Relaxed structures from a DFT study of W at the (10-12)[1-210] symmetric tilt grain boundary in hcp Ru

They can include metastable forms and reference structures, such as a clean host or a free molecule. Learned potentials proposed many of the starting structures, and made any amorphous part.

A slab (Ru127W), relaxed in r2SCAN with the first 24 atoms held:
128
Lattice="5.4082 6.3328 0 -5.4082 6.3328 0 0 0 37.48" pbc="T T F"
Ru -1.355 2.979 18.369
Ru 1.349 2.979 18.369
Ru -1.355 9.312 18.369
Ru 1.349 9.312 18.369
Ru -4.059 5.704 19.002
Ru -1.355 5.704 19.002
Ru 1.349 5.704 19.002
Ru 4.053 5.704 19.002
Ru -0.003 1.263 20.306
Ru -2.707 3.853 20.322
Ru -0.003 3.853 20.322
Ru 2.701 3.853 20.322
Ru -2.707 7.596 20.306
Ru -0.003 7.596 20.306
Ru 2.701 7.596 20.306
Ru -0.003 10.186 20.322
Ru -4.059 5.711 21.623
Ru -1.355 5.711 21.623
Ru 1.349 5.712 21.623
Ru 4.053 5.711 21.623
Ru -1.355 2.977 22.276
Ru 1.349 2.977 22.276
Ru -1.355 9.31 22.276
Ru 1.349 9.31 22.276
Ru -4.064 6.769 6.484
Ru -1.351 6.77 6.485
Ru 1.358 6.777 6.464
Ru 4.043 6.777 6.463
Ru 0.007 2.446 7.443
Ru 2.703 8.747 7.437
Ru -2.705 8.759 7.444
Ru -0.008 8.779 7.443
Ru -2.705 5.079 7.904
Ru -0.007 5.08 7.92
W 2.705 5.059 7.865
Ru 0.006 11.412 7.919
Ru -4.06 7.071 8.95
Ru 1.351 7.078 8.949
Ru 4.054 7.078 8.948
Ru -1.351 7.071 8.95
Ru -1.353 3.346 9.515
Ru 1.334 3.327 9.514
Ru -1.337 9.66 9.514
Ru 1.35 9.679 9.516
Ru -2.706 5.325 10.536
Ru 0.002 5.33 10.542
Ru 2.702 5.323 10.528
Ru -0.005 11.663 10.542
Ru -0.001 1.595 11.084
Ru -2.705 7.929 11.075
Ru -0.002 7.928 11.085
Ru 2.703 7.925 11.068
Ru -1.354 3.613 12.138
Ru 1.352 3.618 12.141
Ru 1.35 9.946 12.138
Ru -1.356 9.951 12.142
Ru -4.058 6.196 12.645
Ru -1.354 6.196 12.645
Ru 1.345 6.204 12.65
Ru 4.059 6.205 12.649
Ru -0.002 1.873 13.7
Ru -2.706 8.207 13.699
Ru -0.003 8.206 13.7
Ru 2.702 8.204 13.697
Ru -2.706 4.461 14.227
Ru -0.003 4.467 14.234
Ru 2.702 4.468 14.236
Ru -0.002 10.8 14.234
Ru -4.057 6.485 15.288
Ru -1.357 6.485 15.288
Ru 1.348 6.484 15.287
Ru 4.054 6.484 15.287
Ru -1.355 2.74 15.786
Ru 1.35 2.742 15.786
Ru -1.355 9.074 15.787
Ru 1.349 9.073 15.786
Ru -2.706 4.731 16.861
Ru -0.002 4.731 16.863
Ru 2.702 4.73 16.863
Ru -0.001 11.063 16.863
Ru -0.004 0.981 17.399
Ru -2.707 7.314 17.398
Ru -0.002 7.314 17.399
Ru 2.701 7.313 17.398
Ru -0.003 0.98 23.232
Ru -2.707 7.313 23.232
Ru -0.003 7.313 23.232
Ru 2.701 7.313 23.232
Ru -2.706 4.73 23.767
Ru -0.002 4.73 23.767
Ru 2.702 4.73 23.767
Ru -0.002 11.063 23.767
Ru -1.355 2.743 24.86
Ru 1.349 2.743 24.86
Ru -1.355 9.075 24.86
Ru 1.349 9.075 24.86
Ru -4.058 6.49 25.331
Ru -1.354 6.49 25.331
Ru 1.35 6.49 25.331
Ru 4.054 6.49 25.331
Ru -2.707 4.472 26.397
Ru -0.003 4.472 26.396
Ru 2.702 4.472 26.396
Ru -0.003 10.805 26.397
Ru -0.002 1.861 26.943
Ru -2.706 8.194 26.943
Ru -0.002 8.194 26.943
Ru 2.702 8.194 26.943
Ru -4.058 6.204 27.969
Ru -1.354 6.204 27.969
Ru 1.351 6.204 27.969
Ru 4.055 6.204 27.969
Ru -1.355 3.608 28.525
Ru 1.349 3.608 28.525
Ru -1.355 9.941 28.525
Ru 1.349 9.941 28.526
Ru -0.002 1.622 29.577
Ru -2.706 7.955 29.576
Ru -0.002 7.955 29.577
Ru 2.702 7.955 29.576
Ru -2.705 5.313 30.031
Ru -0.001 5.313 30.031
Ru 2.703 5.313 30.031
Ru -0.001 11.646 30.031
Ru -1.355 3.325 30.986
Ru 1.35 3.325 30.986
Ru -1.354 9.658 30.986
Ru 1.35 9.658 30.986

A slab (Ru127W), relaxed in r2SCAN with the first 24 atoms held:
128
Lattice="5.4082 6.3328 0 -5.4082 6.3328 0 0 0 37.48" pbc="T T F"
Ru -1.355 2.979 18.369
Ru 1.349 2.979 18.369
Ru -1.355 9.312 18.369
Ru 1.349 9.312 18.369
Ru -4.059 5.704 19.002
Ru -1.355 5.704 19.002
Ru 1.349 5.704 19.002
Ru 4.053 5.704 19.002
Ru -0.003 1.263 20.306
Ru -2.707 3.853 20.322
Ru -0.003 3.853 20.322
Ru 2.701 3.853 20.322
Ru -2.707 7.596 20.306
Ru -0.003 7.596 20.306
Ru 2.701 7.596 20.306
Ru -0.003 10.186 20.322
Ru -4.059 5.711 21.623
Ru -1.355 5.711 21.623
Ru 1.349 5.712 21.623
Ru 4.053 5.711 21.623
Ru -1.355 2.977 22.276
Ru 1.349 2.977 22.276
Ru -1.355 9.31 22.276
Ru 1.349 9.31 22.276
Ru -4.068 6.8 6.493
Ru -1.364 6.8 6.493
Ru 1.34 6.8 6.493
Ru 4.044 6.8 6.493
Ru -0.01 2.454 7.448
Ru -2.714 8.787 7.448
Ru -0.01 8.787 7.448
Ru 2.694 8.787 7.448
Ru -2.715 5.101 7.916
Ru -0.011 5.101 7.916
Ru 2.694 5.101 7.916
Ru -0.01 11.434 7.916
Ru -4.067 7.086 8.953
Ru -1.363 7.086 8.953
Ru 1.342 7.086 8.953
Ru 4.046 7.086 8.953
Ru -1.362 3.349 9.517
Ru 1.343 3.349 9.517
Ru -1.361 9.682 9.517
Ru 1.343 9.682 9.517
Ru -2.714 5.343 10.547
Ru -0.009 5.343 10.547
Ru 2.695 5.343 10.547
Ru -0.009 11.676 10.547
Ru -0.009 1.611 11.076
Ru -2.713 7.944 11.076
Ru -0.009 7.944 11.076
Ru 2.695 7.944 11.076
Ru -1.361 3.627 12.142
Ru 1.343 3.627 12.142
Ru -1.361 9.96 12.142
Ru 1.343 9.96 12.142
Ru -4.065 6.208 12.646
Ru -1.36 6.208 12.646
Ru 1.344 6.208 12.646
Ru 4.048 6.208 12.647
Ru -0.008 1.883 13.701
Ru -2.712 8.216 13.701
Ru -0.008 8.216 13.701
Ru 2.696 8.216 13.701
Ru -2.711 4.476 14.236
Ru -0.007 4.476 14.236
Ru 2.697 4.476 14.236
Ru -0.007 10.809 14.236
Ru -4.063 6.49 15.287
Ru -1.359 6.49 15.287
Ru 1.346 6.49 15.287
Ru 4.05 6.49 15.287
Ru -1.358 2.746 15.787
Ru 1.346 2.746 15.787
Ru -1.358 9.078 15.787
Ru 1.346 9.078 15.787
Ru -2.708 4.734 16.863
Ru -0.004 4.734 16.863
Ru 2.7 4.734 16.863
Ru -0.004 11.067 16.863
Ru -0.004 0.983 17.399
Ru -2.708 7.316 17.399
Ru -0.004 7.316 17.399
Ru 2.7 7.316 17.399
Ru -0.003 0.982 23.229
Ru -2.707 7.311 23.236
Ru -0.004 7.314 23.229
Ru 2.701 7.31 23.238
Ru -2.707 4.727 23.769
Ru -0.003 4.728 23.768
Ru 2.701 4.726 23.764
Ru -0.002 11.061 23.768
Ru -1.357 2.74 24.861
Ru 1.349 2.741 24.858
Ru -1.355 9.074 24.858
Ru 1.351 9.073 24.861
Ru -4.06 6.488 25.33
Ru -1.354 6.489 25.33
Ru 1.351 6.494 25.332
Ru 4.051 6.494 25.332
Ru -2.707 4.473 26.398
Ru -0.001 4.473 26.395
Ru 2.701 4.475 26.396
Ru -0.006 10.805 26.395
Ru -0.007 1.865 26.942
Ru -2.707 8.198 26.944
Ru 0.001 8.198 26.942
Ru 2.701 8.186 26.953
Ru -4.059 6.208 27.965
Ru -1.353 6.208 27.964
Ru 1.349 6.191 27.976
Ru 4.055 6.19 27.976
Ru -1.351 3.612 28.519
Ru 1.358 3.589 28.523
Ru -1.364 9.921 28.524
Ru 1.345 9.945 28.519
Ru -0.009 1.613 29.577
Ru 0.006 7.945 29.577
Ru -2.706 7.958 29.586
Ru 2.703 7.961 29.614
Ru -2.706 5.315 30.031
Ru -0.031 5.322 30.035
W 2.702 5.351 30.044
Ru 0.026 11.654 30.035
Ru -1.353 3.336 30.989
Ru 1.365 3.345 31.008
Ru -1.369 9.677 31.008
Ru 1.349 9.669 30.989
